Relaxed structures: PtSe2 on PtSTe

In the stack, the two sheets are strained by up to about 3% to share a cell.

The stack (Pt14S7Se14Te7), relaxed in r2SCAN+rVV10:
42
Lattice="9.8491 0 0 -4.9245 8.5295 0 0 0 22.9269" pbc="T T F"
S 4.219 0.813 6.983
S 0.703 2.029 6.982
S 7.035 3.249 6.982
S 3.519 4.467 6.982
S 0.001 5.687 6.981
S -3.519 6.905 6.984
S 2.815 8.124 6.983
Pt 0 -0.001 8.209
Pt 6.333 1.218 8.204
Pt 2.811 2.436 8.205
Pt -0.703 3.657 8.205
Pt 5.627 4.876 8.206
Pt 2.111 6.092 8.206
Pt -1.407 7.311 8.207
Te 2.113 0.402 9.676
Te 8.444 1.633 9.672
Te 4.92 2.841 9.661
Te 1.404 4.061 9.678
Te -2.111 5.282 9.676
Te 4.217 6.498 9.678
Te 0.71 7.714 9.671
Se 8.045 0.57 13.293
Se 1.715 1.802 13.289
Se 5.239 3.015 13.304
Se -1.091 4.229 13.289
Se 2.419 5.452 13.287
Se 5.942 6.668 13.286
Se -0.401 7.886 13.293
Pt 0.31 0.169 14.596
Pt 3.826 1.388 14.602
Pt 7.347 2.607 14.601
Pt 1.014 3.826 14.601
Pt 4.531 5.047 14.6
Pt -1.801 6.262 14.599
Pt 1.716 7.48 14.6
Se 5.938 0.982 15.91
Se -0.392 2.199 15.911
Se 3.125 3.42 15.911
Se 6.641 4.637 15.91
Se 0.31 5.857 15.913
Se 3.827 7.077 15.909
Se -2.505 8.292 15.908
